Relaxed structures from a DFT study of the reaction Si-O + HCl → Si-Cl + H-O of one molecule with one Si-O bond in organosilicate glass (SiCOH) with one methyl group to each Si (modelled as Si22C22O33H66)

They can include metastable forms, forms that only their symmetry keeps from distorting, and reference structures, such as a clean host or a free molecule. Many lattices were held, and may come from another functional. Learned potentials proposed many of the starting structures, and made any amorphous part.

A cell of the film with the gas or its products, at a minimum along the reaction's path (22 C, 1 Cl, 67 H, 33 O and 22 Si atoms), relaxed in r2SCAN+rVV10:
145
Lattice="11.9226 0.101 -0.072 0.0994 11.7058 -0.0318 -0.0716 -0.0326 11.9666" pbc="T T T"
O 4.62 4.738 -0.033
O 2.228 3.659 0.074
O 6.122 0.182 0.283
O 0.796 1.441 0.256
Si 4.545 0.581 0.407
O 4.413 2.184 0.439
Si 3.715 3.629 0.735
Si 10.09 10.608 0.744
O 8.467 10.651 0.97
O 10.561 0.374 1.14
O 7.019 4.645 1.086
H 3.016 8.722 1.102
H 4.564 7.861 1.177
H 8.381 2.104 1.339
H 3.051 6.977 1.399
Si 11.78 1.379 1.502
H 8.072 7.496 1.545
Si 7.302 11.658 1.463
H 0.277 5.547 1.606
C 3.561 7.921 1.617
H 10.45 8.328 1.629
H 11.949 9.259 1.571
O 11.137 2.829 1.831
C 10.877 9.32 1.798
O 4.102 11.669 1.777
C 7.837 1.557 2.115
O 9.332 4.658 2.313
H 7.009 2.193 2.446
Si 7.805 5.2 2.389
C 3.682 3.954 2.545
C 7.762 7.038 2.489
C 0.109 5.317 2.664
H 6.746 7.377 2.708
O 6.454 10.903 2.679
H 1.374 11.361 2.736
Si 10.771 4.089 2.781
H 3.316 4.961 2.768
H 4.7 3.891 2.946
H 10.759 9.56 2.86
C 0.821 0.625 2.999
H 8.518 1.417 2.962
H 3.052 3.236 3.08
H 1.066 5.013 3.098
H 11.705 6.336 3.091
Si 4.877 11.168 3.128
H 1.631 1.308 3.277
H 8.414 7.415 3.285
Si 3.655 8.281 3.426
O 4.202 9.813 3.65
O 7.064 4.51 3.674
H 0.168 0.507 3.869
H 1.251 8.711 3.858
H 7.672 10.626 3.951
O 4.757 7.286 4.116
H 5.182 1.671 4.159
O 10.714 3.543 4.318
C 2.05 8.131 4.332
H 1.734 7.084 4.37
C 4.734 0.728 4.489
H 3.706 0.935 4.805
Cl 8.648 10.589 4.829
H 11.519 7.552 5.158
Si 7.196 4.78 5.277
H 5.29 0.381 5.367
H 9.766 7.338 5.396
H 2.148 8.48 5.367
O 6.721 6.303 5.58
Si 5.334 7.142 5.635
O 8.764 4.705 5.668
H 6.174 9.442 5.707
Si 10.132 3.842 5.809
H 5.162 3.555 5.933
C 10.716 7.548 5.899
H 0.15 11.324 5.977
H 9.243 1.566 6.118
H 6.607 2.534 6.101
H 1.909 11.196 6.103
C 6.216 3.549 6.229
H 10.651 8.55 6.332
C 5.638 8.79 6.403
O 4.229 6.268 6.461
O 11.172 4.797 6.623
C 1.006 11.531 6.628
C 9.824 2.274 6.72
H 4.695 9.28 6.674
H 0.976 0.91 6.794
H 10.749 1.775 7.021
Si 10.994 6.303 7.227
H 6.27 3.798 7.294
H 6.261 8.692 7.297
H 3.768 1.206 7.561
H 9.254 2.491 7.631
H 2.226 4.337 7.902
O 0.983 9.039 7.937
Si 3.899 6.123 8.048
H 8.275 11.308 8.121
H 3.848 3.664 8.151
O 0.419 6.489 8.17
Si 0.829 10.627 8.222
H 4.829 11.566 8.166
O 9.719 6.301 8.251
C 3.177 4.482 8.426
C 4.215 0.788 8.469
O 2.897 7.327 8.473
H 4.973 1.496 8.824
Si 1.343 7.685 8.766
O 11.296 11.022 8.818
O 5.294 6.347 8.857
O 9.906 8.796 9.032
O 7.588 7.573 9.191
C 8.492 11.299 9.194
O 1.997 11.037 9.275
Si 9.189 7.365 9.357
H 5.162 9.481 9.389
H 6.095 3.706 9.518
H 2.987 4.404 9.502
H 8.498 0.632 9.559
Si 10.018 10.336 9.553
H 7.629 10.869 9.716
Si 2.939 0.483 9.763
H 11.127 2.896 9.759
H 0.154 4.288 9.778
Si 6.144 7.284 9.878
O 2.125 1.858 10.062
H 7.764 3.889 10.081
C 5.298 8.861 10.28
C 11.733 3.583 10.362
C 6.739 3.671 10.402
C 1.142 7.918 10.582
H 4.307 8.679 10.707
H 6.715 2.652 10.805
H 0.143 8.26 10.862
H 1.856 8.677 10.92
C 9.609 6.766 11.049
H 5.877 9.441 11.008
H 11.086 4.016 11.132
H 1.359 6.988 11.122
O 3.744 11.654 11.105
Si 1.214 2.583 11.201
O 6.397 6.419 11.236
H 10.689 6.634 11.162
O 10.306 10.261 11.152
H 9.13 5.806 11.262
Si 6.151 4.873 11.671
H 9.27 7.479 11.806

A cell of the film after the reaction (22 C, 1 Cl, 67 H, 33 O and 22 Si atoms), relaxed in r2SCAN+rVV10:
145
Lattice="11.9226 0.101 -0.072 0.0994 11.7058 -0.0318 -0.0716 -0.0326 11.9666" pbc="T T T"
O 3.58 0.17 0.082
O 0.82 1.946 0.165
O 10.635 0.502 0.264
Si 3.789 3.858 0.377
Si 9.701 10.967 0.355
O 8.22 11.586 0.633
H 4.196 6.236 0.819
O 7.218 4.07 0.923
H 7.68 7.264 0.855
Si 11.568 1.548 1.08
H 0.454 5.271 1.224
O 5.819 0.933 1.256
Si 4.197 0.984 1.335
O 3.716 2.527 1.318
C 3.925 5.363 1.42
H 11.228 9.39 1.444
O 10.654 2.829 1.497
H 4.089 9.195 1.585
H 2.783 8 1.698
H 9.538 8.923 1.712
C 10.224 9.774 1.663
C 7.309 6.871 1.804
H 6.231 7.046 1.85
H 2.421 9.73 1.782
Si 7.148 0.274 1.885
H 2.979 5.583 1.921
O 9.38 5.023 2.136
Si 7.757 5.106 2.056
C 3.142 8.962 2.081
H 4.689 5.229 2.192
C 0.301 5.016 2.277
H 1.016 11.466 2.41
Si 10.691 4.134 2.469
H 8.398 2.204 2.611
H 1.167 4.434 2.613
H 7.759 7.45 2.618
O 3.711 0.312 2.705
C 0.381 0.69 2.658
Cl 6.739 10.164 2.744
H 10.253 10.232 2.658
H 0.276 5.945 2.857
C 7.984 1.333 3.124
H 1.104 1.393 3.081
H 11.545 0.594 3.351
O 7.122 4.551 3.446
H 8.811 0.797 3.605
H 7.287 1.677 3.891
Si 3.322 8.86 3.923
O 10.637 3.614 4.013
O 4.693 8.005 4.241
Si 3.818 0.171 4.329
H 0.94 8.511 4.336
H 1.823 6.978 4.503
H 3.045 2.45 4.584
O 3.441 10.355 4.613
H 6.076 11.416 4.625
C 1.861 8.052 4.713
O 5.344 0.407 4.881
Si 7.254 4.974 5.012
H 10.964 7.532 5.012
H 1.772 1.347 5.132
C 2.849 1.519 5.131
O 6.717 6.504 5.152
O 8.83 4.966 5.421
Si 10.155 4.02 5.513
Si 5.434 7.416 5.565
H 5.273 3.718 5.709
H 1.873 8.185 5.8
H 6.73 2.746 5.89
H 9.105 1.843 6.017
C 6.322 3.754 6.018
H 6.658 9.475 5.998
C 10.68 7.703 6.054
H 9.59 7.815 6.088
H 3.17 1.67 6.165
O 11.317 4.916 6.227
O 4.353 6.44 6.308
H 11.141 8.637 6.385
C 9.849 2.491 6.491
H 10.774 1.915 6.609
C 6.019 8.823 6.605
H 0.51 11.324 6.729
H 2.26 11.367 6.898
H 5.182 9.427 6.972
H 6.365 4.009 7.08
Si 11.18 6.276 7.12
H 9.565 10.77 7.161
H 2.527 4.162 7.303
C 1.323 11.533 7.436
H 9.487 2.754 7.491
H 6.619 8.483 7.453
H 4.124 3.441 7.595
H 1.171 0.88 7.759
Si 4.144 5.915 7.834
C 3.434 4.223 7.915
O 0.683 6.389 7.951
H 8.132 10.54 8.176
C 9.164 10.907 8.171
O 10.038 5.983 8.259
O 1.432 8.884 8.298
H 4.623 0.204 8.418
H 9.042 0.276 8.415
O 5.602 6.006 8.559
O 3.165 6.947 8.612
H 0.571 3.741 8.807
Si 1.62 7.368 8.853
Si 1.222 10.389 8.866
H 3.16 4.014 8.954
O 10.219 8.419 9.115
O 7.867 7.215 9.183
H 11.431 2.546 9.315
H 7.181 2.86 9.291
Si 9.466 6.998 9.395
Si 10.165 10.014 9.43
C 4.797 0.26 9.498
O 11.685 10.582 9.504
H 5.317 1.202 9.703
C 0.139 3.285 9.702
H 5.199 8.838 9.709
Si 6.428 6.718 9.762
H 5.564 11.146 9.751
O 2.366 10.685 9.993
O 2.4 1.604 10.12
H 11.409 4.129 10.1
C 7.551 2.878 10.321
H 8.605 3.179 10.298
Si 3.22 0.232 10.444
C 5.522 8.144 10.492
H 7.504 1.861 10.725
C 1.321 7.305 10.671
Si 1.417 2.667 10.864
O 6.729 5.583 10.876
O 9.506 10.176 10.902
H 0.354 7.725 10.958
H 4.62 7.812 11.015
H 10.933 6.135 11.147
H 1.405 6.284 11.06
C 9.866 6.356 11.073
H 2.097 7.913 11.152
H 6.151 8.693 11.202
O 5.001 3.647 11.349
H 9.319 5.438 11.301
O 2.359 3.882 11.435
Si 6.583 4.042 11.365
H 9.629 7.086 11.854

A cell of the film with the gas or its products, at a minimum along the reaction's path (22 C, 1 Cl, 67 H, 33 O and 22 Si atoms), relaxed in r2SCAN+rVV10:
145
Lattice="11.9226 0.101 -0.072 0.0994 11.7058 -0.0318 -0.0716 -0.0326 11.9666" pbc="T T T"
O 4.62 4.73 -0.02
O 2.223 3.662 0.101
O 6.119 0.188 0.29
O 0.784 1.447 0.264
Si 4.539 0.576 0.411
O 4.399 2.177 0.464
Si 3.713 3.629 0.756
Si 10.083 10.612 0.75
O 8.461 10.656 0.975
O 7.031 4.643 1.081
H 2.958 8.704 1.126
O 10.555 0.374 1.155
H 4.47 7.781 1.173
H 8.375 2.112 1.352
H 2.927 6.964 1.445
Si 11.766 1.391 1.511
Si 7.298 11.664 1.47
H 0.32 5.535 1.632
H 8.06 7.517 1.561
C 3.482 7.888 1.637
H 10.438 8.327 1.628
H 11.939 9.257 1.584
O 11.114 2.842 1.824
C 10.866 9.318 1.802
O 4.091 11.641 1.768
C 7.837 1.559 2.127
O 9.339 4.698 2.319
Si 7.802 5.211 2.387
H 7.013 2.192 2.473
C 7.726 7.048 2.49
C 3.693 3.964 2.565
C 0.126 5.311 2.687
H 6.696 7.368 2.675
O 6.45 10.909 2.686
Si 10.768 4.101 2.785
H 3.337 4.974 2.785
H 1.352 11.389 2.778
H 10.738 9.556 2.864
C 0.811 0.664 3.017
H 8.526 1.412 2.967
H 4.714 3.896 2.959
H 3.063 3.252 3.109
H 1.07 4.999 3.144
H 11.722 6.336 3.103
Si 4.866 11.152 3.123
H 1.63 1.347 3.265
H 8.341 7.432 3.311
Si 3.628 8.264 3.439
O 4.212 9.784 3.637
O 7.067 4.508 3.669
H 0.166 0.579 3.897
H 1.244 8.752 3.924
H 7.675 10.627 3.96
O 4.727 7.256 4.116
H 5.119 1.663 4.152
O 10.698 3.543 4.317
H 1.7 7.114 4.426
C 2.041 8.153 4.38
C 4.687 0.713 4.481
H 3.651 0.901 4.784
Cl 8.65 10.584 4.837
H 11.495 7.553 5.162
Si 7.187 4.77 5.274
H 5.24 0.382 5.368
H 9.744 7.341 5.411
H 2.169 8.498 5.413
O 6.703 6.29 5.581
Si 5.315 7.126 5.633
O 8.752 4.701 5.677
H 6.187 9.413 5.69
Si 10.123 3.84 5.812
H 5.154 3.532 5.916
C 10.698 7.548 5.909
H 0.162 11.305 5.97
H 9.238 1.565 6.119
H 6.603 2.516 6.079
H 1.92 11.198 6.122
C 6.207 3.528 6.214
H 10.639 8.551 6.344
C 5.625 8.781 6.384
O 4.214 6.259 6.47
O 11.164 4.798 6.622
H 4.685 9.289 6.627
C 1.006 11.526 6.632
C 9.823 2.27 6.72
H 0.961 0.906 6.791
H 10.75 1.769 7.011
Si 10.985 6.301 7.232
H 6.258 3.77 7.281
H 6.227 8.688 7.293
H 3.733 1.212 7.554
H 9.26 2.481 7.636
H 2.22 4.331 7.926
O 0.984 9.04 7.95
Si 3.892 6.118 8.059
H 8.258 11.274 8.119
H 4.79 11.563 8.144
H 3.844 3.66 8.162
O 0.414 6.489 8.169
Si 0.818 10.629 8.229
O 9.716 6.292 8.262
C 3.174 4.477 8.443
C 4.188 0.79 8.456
O 2.891 7.322 8.487
H 4.958 1.49 8.8
Si 1.337 7.682 8.774
O 11.279 11.017 8.812
O 5.29 6.346 8.859
O 9.907 8.784 9.049
O 7.584 7.57 9.198
C 8.474 11.278 9.193
O 1.974 11.052 9.291
Si 9.184 7.355 9.369
H 5.152 9.48 9.393
H 8.473 0.615 9.547
H 6.087 3.724 9.511
H 2.993 4.397 9.52
Si 10.008 10.329 9.558
H 7.614 10.847 9.718
Si 2.927 0.492 9.766
H 11.129 2.924 9.769
H 0.165 4.311 9.8
Si 6.138 7.283 9.882
O 2.126 1.871 10.079
H 7.757 3.882 10.081
C 5.29 8.86 10.283
C 11.737 3.603 10.378
C 6.728 3.673 10.396
C 1.13 7.907 10.59
H 4.3 8.675 10.71
H 6.692 2.651 10.79
H 0.132 8.253 10.871
H 1.847 8.662 10.933
H 5.869 9.44 11.01
H 11.091 4.035 11.15
C 9.596 6.752 11.061
H 1.343 6.974 11.126
O 3.749 11.659 11.097
Si 1.211 2.592 11.218
O 6.385 6.419 11.242
H 10.677 6.628 11.181
O 10.301 10.271 11.157
H 9.123 5.787 11.268
Si 6.148 4.87 11.673
H 9.247 7.461 11.818

A cell of the film with the gas or its products, at a minimum along the reaction's path (22 C, 1 Cl, 67 H, 33 O and 22 Si atoms), relaxed in r2SCAN+rVV10:
145
Lattice="11.9226 0.101 -0.072 0.0994 11.7058 -0.0318 -0.0716 -0.0326 11.9666" pbc="T T T"
O 8.531 10.812 0.334
O 5.988 0.054 0.44
Si 10.162 10.827 0.369
O 10.538 0.657 0.64
Si 3.941 3.655 0.649
O 0.9 1.871 0.773
Si 4.484 0.49 0.867
O 4.331 2.092 0.867
O 7.269 4.237 1.007
H 0.185 5.612 1.057
H 7.455 7.336 1.104
Si 7.372 11.356 1.347
Si 11.459 1.655 1.526
H 10.489 8.668 1.498
H 4.311 8.917 1.511
H 8.296 1.845 1.61
H 3.026 7.694 1.588
H 2.625 9.414 1.575
O 10.65 3.054 1.709
C 10.826 9.695 1.668
H 11.922 9.688 1.657
C 3.34 8.678 1.956
C 0.224 5.391 2.129
H 3.825 5.62 2.123
C 7.121 6.92 2.06
H 6.03 6.971 2.118
H 6.952 9.234 2.063
Si 7.742 5.194 2.228
C 7.83 1.139 2.304
C 3.964 4.543 2.26
H 1.185 4.913 2.332
O 9.363 5.265 2.284
O 4.312 11.662 2.33
O 6.974 10.148 2.371
Si 10.728 4.439 2.566
H 0.197 6.345 2.666
H 10.497 9.987 2.671
H 7 1.659 2.789
H 4.918 4.39 2.776
H 3.168 4.192 2.925
H 7.53 7.51 2.889
H 8.56 0.89 3.082
H 0.648 0.008 3.193
C 11.825 0.909 3.174
H 10.91 0.49 3.607
O 7.193 4.482 3.586
Si 3.421 8.689 3.806
H 0.253 1.575 3.941
Si 4.23 11.661 3.945
H 3.775 2.314 4.053
O 10.854 4.044 4.138
H 2.211 1.503 4.234
H 0.998 8.517 4.183
O 4.718 7.79 4.254
H 1.797 6.951 4.437
O 3.599 10.236 4.368
C 3.258 1.475 4.534
C 1.89 8.03 4.596
Cl 5.972 0.113 4.892
H 11.227 7.22 5.055
Si 7.261 4.879 5.17
O 6.735 6.412 5.311
H 9.259 1.719 5.464
H 3.324 1.619 5.614
Si 10.201 3.988 5.63
O 8.817 4.846 5.632
Si 5.399 7.284 5.647
H 1.89 8.211 5.677
H 5.243 3.639 5.816
H 9.66 7.507 5.831
H 6.701 2.659 6.025
C 10.742 7.48 6
H 1.098 11.254 5.993
C 6.287 3.665 6.141
H 6.382 9.462 6.055
H 10.862 1.685 6.219
C 9.924 2.246 6.158
H 11.075 8.479 6.294
O 4.329 6.274 6.368
H 2.744 11.237 6.621
O 11.212 4.732 6.665
C 5.83 8.746 6.671
C 1.708 11.473 6.876
H 4.925 9.255 7.027
H 1.532 0.841 7.116
H 9.46 2.223 7.15
H 6.311 3.929 7.203
Si 11.124 6.231 7.307
H 6.46 8.489 7.524
H 2.378 4.179 7.609
H 3.985 3.441 7.8
Si 4.078 5.908 7.937
H 8.504 11.348 7.864
O 1.335 8.901 8.02
C 3.33 4.244 8.148
O 0.624 6.383 8.131
H 4.08 0.856 8.203
Si 1.152 10.485 8.317
O 9.951 6.209 8.445
O 11.502 10.908 8.501
O 3.121 7.051 8.58
O 5.522 6.021 8.69
Si 1.583 7.502 8.816
O 9.978 8.782 8.86
C 8.727 11.354 8.937
O 7.713 7.47 9.118
H 5.087 11.359 9.104
C 4.368 0.553 9.215
H 3.129 4.07 9.212
H 8.77 0.686 9.283
Si 10.211 10.332 9.298
H 6.907 2.94 9.436
Si 9.32 7.381 9.373
H 7.854 10.962 9.47
H 4.993 1.35 9.632
H 0.289 4.076 9.681
O 2.034 10.807 9.653
Si 6.386 6.825 9.806
H 4.939 8.812 9.908
H 11.122 2.871 10.091
Si 2.892 0.266 10.282
O 2.019 1.634 10.384
H 8.367 2.999 10.442
C 7.274 2.912 10.468
C 11.837 3.611 10.469
C 1.339 7.702 10.63
C 5.398 8.137 10.638
H 7.023 1.935 10.896
O 6.953 5.735 10.87
H 0.43 8.256 10.879
O 10.598 10.312 10.881
H 2.182 8.278 11.028
H 11.292 4.3 11.12
H 1.321 6.73 11.136
C 9.689 7.074 11.152
H 4.589 7.696 11.23
H 6.024 8.741 11.306
Si 1.297 2.668 11.409
H 9.391 6.066 11.447
H 10.753 7.197 11.366
Si 6.576 4.28 11.474
O 4.949 4.236 11.567
H 9.138 7.78 11.783
O 3.463 11.516 11.752
O 2.408 3.753 11.911

A cell of the film after the reaction (22 C, 1 Cl, 67 H, 33 O and 22 Si atoms), relaxed in r2SCAN+rVV10:
145
Lattice="11.9226 0.101 -0.072 0.0994 11.7058 -0.0318 -0.0716 -0.0326 11.9666" pbc="T T T"
O 8.62 10.896 0.328
O 6.082 0.102 0.423
Si 10.246 10.858 0.382
O 10.656 0.673 0.677
Si 4.024 3.585 0.65
Si 4.543 0.425 0.802
O 0.999 1.899 0.886
O 4.293 2.008 0.956
O 7.36 4.193 0.978
H 7.321 7.296 1.026
H 0.33 5.559 1.165
Si 7.458 11.403 1.343
H 4.183 8.676 1.497
H 10.485 8.693 1.526
H 2.516 9.247 1.512
Si 11.534 1.668 1.603
H 2.843 7.515 1.624
H 8.338 1.923 1.705
C 10.871 9.705 1.68
H 11.966 9.652 1.665
O 10.709 3.058 1.765
C 3.197 8.503 1.94
C 7.101 6.879 2.01
H 4.01 5.606 2.052
C 4.097 4.53 2.225
Si 7.792 5.191 2.187
O 9.415 5.289 2.248
C 0.291 5.371 2.243
H 6.017 6.896 2.154
O 4.354 11.438 2.203
O 7.132 10.094 2.263
C 7.878 1.172 2.353
H 1.229 4.886 2.528
Si 10.75 4.449 2.613
H 0.243 6.341 2.748
H 10.559 10.025 2.679
H 5.036 4.344 2.755
H 7.531 7.553 2.756
H 7.031 1.654 2.853
H 3.276 4.231 2.884
H 8.603 0.9 3.129
H 6.658 10.227 3.094
C 11.841 0.91 3.258
H 2.398 1.729 3.344
H 0.716 11.673 3.26
O 7.275 4.453 3.549
H 10.894 0.539 3.663
Si 3.269 8.625 3.786
Si 4.024 11.588 3.774
H 0.3 1.546 4.042
C 3.112 1.496 4.136
H 3.899 2.257 4.109
O 10.784 4.058 4.19
H 0.883 8.301 4.207
O 3.288 10.23 4.23
O 4.66 7.912 4.281
H 1.785 6.81 4.554
C 1.807 7.901 4.64
Cl 5.82 11.66 4.826
H 2.614 1.55 5.105
Si 7.229 4.881 5.121
H 11.037 7.208 5.094
O 6.656 6.4 5.206
H 9.183 1.749 5.51
Si 5.383 7.326 5.621
H 5.168 3.678 5.701
Si 10.135 4.012 5.68
O 8.752 4.877 5.693
H 1.807 8.156 5.705
H 6.598 2.645 5.879
H 1.11 11.271 5.935
C 6.21 3.657 6.036
H 9.56 7.562 6.003
C 10.651 7.495 6.077
H 6.624 9.366 6.055
C 9.842 2.273 6.212
H 10.775 1.705 6.287
H 11.045 8.483 6.328
O 4.3 6.358 6.374
H 2.747 11.327 6.593
O 11.16 4.745 6.708
C 5.961 8.733 6.651
C 1.695 11.507 6.83
H 5.123 9.358 6.98
H 1.462 0.866 7.09
H 6.228 3.869 7.11
H 9.365 2.258 7.197
Si 11.1 6.24 7.359
H 6.53 8.403 7.521
H 2.342 4.254 7.632
H 3.943 3.482 7.675
Si 4.081 5.941 7.935
H 8.502 11.298 7.898
O 1.374 8.908 7.972
H 4.005 1.043 8.125
C 3.328 4.273 8.109
O 0.636 6.4 8.108
Si 1.17 10.491 8.265
O 11.519 10.885 8.469
O 9.987 6.205 8.554
O 3.127 7.056 8.627
O 5.539 6.035 8.66
Si 1.586 7.521 8.804
O 9.995 8.779 8.925
H 5.08 11.523 8.925
C 8.761 11.354 8.961
C 4.337 0.691 9.106
H 8.829 0.699 9.248
H 3.193 4.046 9.173
O 7.728 7.467 9.16
Si 10.248 10.336 9.318
H 7.077 2.882 9.402
H 4.952 1.484 9.549
Si 9.33 7.386 9.453
H 7.904 11.001 9.544
O 2.07 10.833 9.581
H 0.294 4.072 9.782
Si 6.398 6.792 9.816
H 4.99 8.797 9.982
Si 2.917 0.295 10.214
H 11.131 2.88 10.236
O 2.002 1.617 10.437
C 7.445 2.865 10.434
H 8.531 3.012 10.407
C 11.861 3.618 10.586
C 1.295 7.751 10.606
C 5.401 8.069 10.689
O 6.964 5.658 10.83
H 0.378 8.302 10.83
H 7.245 1.874 10.853
O 10.681 10.358 10.888
H 2.128 8.332 11.017
H 1.269 6.784 11.122
H 11.339 4.319 11.244
C 9.668 7.102 11.24
H 4.556 7.609 11.213
Si 6.673 4.191 11.443
H 6.005 8.613 11.424
Si 1.344 2.669 11.484
O 5.052 4.033 11.525
H 9.383 6.088 11.531
H 10.726 7.238 11.473
O 3.581 11.476 11.625
O 2.493 3.741 11.921
H 9.093 7.796 11.862

A cell of the film with the gas or its products, at a minimum along the reaction's path (22 C, 1 Cl, 67 H, 33 O and 22 Si atoms), relaxed in r2SCAN+rVV10:
145
Lattice="11.9226 0.101 -0.072 0.0994 11.7058 -0.0318 -0.0716 -0.0326 11.9666" pbc="T T T"
O 4.421 4.871 0.135
O 0.747 1.319 0.243
O 2.103 3.604 0.296
Si 4.665 0.743 0.645
O 6.282 0.483 0.746
O 4.394 2.326 0.717
Si 3.591 3.728 0.947
O 6.92 4.511 0.949
Si 9.956 10.514 0.929
H 2.918 8.965 1.117
H 3.234 7.22 1.232
H 4.58 8.36 1.185
O 10.642 0.171 1.335
H 7.936 7.421 1.32
H 0.085 5.576 1.432
H 11.834 9.023 1.433
O 8.413 10.634 1.447
Si 11.78 1.301 1.534
H 10.307 8.14 1.552
C 3.565 8.207 1.573
O 11.073 2.747 1.747
C 10.79 9.097 1.76
O 4.061 11.727 1.882
Si 7.295 11.66 1.998
H 8.585 1.958 2.193
O 9.234 4.555 2.179
Si 7.717 5.121 2.226
C 7.663 6.963 2.273
C 11.908 5.402 2.415
H 6.647 7.289 2.516
Si 10.695 4.039 2.645
C 3.544 4.149 2.736
H 10.785 9.242 2.847
C 7.965 1.382 2.887
H 0.972 5.008 2.853
H 3.178 5.168 2.898
H 1.429 11.465 2.929
H 11.589 6.291 2.969
O 6.263 10.869 2.994
C 0.898 0.76 3.061
H 4.566 4.113 3.131
H 8.325 7.357 3.052
H 1.728 1.465 3.174
H 7.212 2.061 3.298
H 2.921 3.466 3.322
Si 4.693 11.236 3.314
Si 3.556 8.38 3.411
O 6.988 4.521 3.566
H 8.611 1.042 3.705
H 1.121 8.475 3.767
O 3.881 9.941 3.814
H 0.299 0.793 3.977
O 4.768 7.465 4.024
H 4.914 1.793 4.24
O 10.679 3.543 4.202
H 1.759 6.89 4.244
C 1.962 7.965 4.25
C 4.484 0.858 4.613
H 3.443 1.055 4.891
H 11.375 7.756 5.118
Si 7.19 4.857 5.151
H 1.996 8.291 5.297
O 6.73 6.388 5.422
H 5.03 0.577 5.52
O 8.771 4.816 5.494
Si 5.387 7.288 5.519
H 9.649 7.561 5.511
H 6.398 9.509 5.551
Si 10.134 3.954 5.677
H 5.188 3.651 5.905
C 10.647 7.726 5.932
H 6.632 2.633 6.046
H 9.159 1.754 6.217
C 6.249 3.651 6.172
C 5.826 8.913 6.272
O 11.207 4.945 6.399
O 4.262 6.465 6.37
H 10.655 8.702 6.43
H 4.931 9.482 6.546
H 1.891 11.439 6.508
H 0.129 11.534 6.461
C 9.832 2.462 6.712
H 10.76 1.934 6.945
C 0.905 -0.003 7.129
Si 11.025 6.387 7.14
H 6.336 3.917 7.231
H 6.448 8.774 7.162
H 0.958 1.066 7.363
H 3.644 1.121 7.618
H 2.27 4.484 7.641
H 9.371 2.76 7.661
H 8.666 10.693 7.718
H 3.856 3.716 7.828
Si 3.967 6.195 7.945
O 0.487 6.544 8.03
H 4.796 11.517 8.144
C 3.221 4.531 8.184
O 9.798 6.252 8.212
O 1.079 9.104 8.153
C 4.214 0.747 8.474
O 2.956 7.335 8.494
Si 0.923 10.65 8.61
H 5.003 1.475 8.692
O 5.377 6.392 8.735
Si 1.396 7.648 8.802
C 8.613 10.965 8.779
H 8.526 0.349 8.89
H 3.006 4.348 9.243
H 7.654 10.602 9.165
O 7.696 7.499 9.257
O 10.097 8.607 9.3
H 5.319 9.502 9.29
O 11.419 10.911 9.3
Si 9.283 7.196 9.431
H 5.391 3.865 9.495
H 11.337 2.774 9.612
O 2.14 11.014 9.637
Si 10.012 10.192 9.694
H 7.141 3.789 9.774
H 0.302 4.203 9.767
Si 6.194 7.271 9.835
Si 3.119 0.5 9.934
O 2.316 1.88 10.244
C 6.161 3.684 10.248
C 5.405 8.891 10.193
C 11.833 3.475 10.294
H 6.061 2.651 10.591
C 1.165 7.626 10.629
H 4.397 8.758 10.596
H 0.155 7.91 10.932
H 5.991 9.456 10.928
H 11.075 3.869 10.977
C 9.625 6.365 11.037
H 1.391 6.634 11.042
H 9.104 5.404 11.108
H 1.867 8.336 11.08
O 4.02 0.101 11.237
Cl 8.829 1.935 11.21
H 10.696 6.174 11.151
O 6.282 6.387 11.201
Si 1.24 2.514 11.293
O 9.824 10.269 11.297
H 7.711 1.42 11.608
Si 5.92 4.863 11.641
H 9.299 6.981 11.878
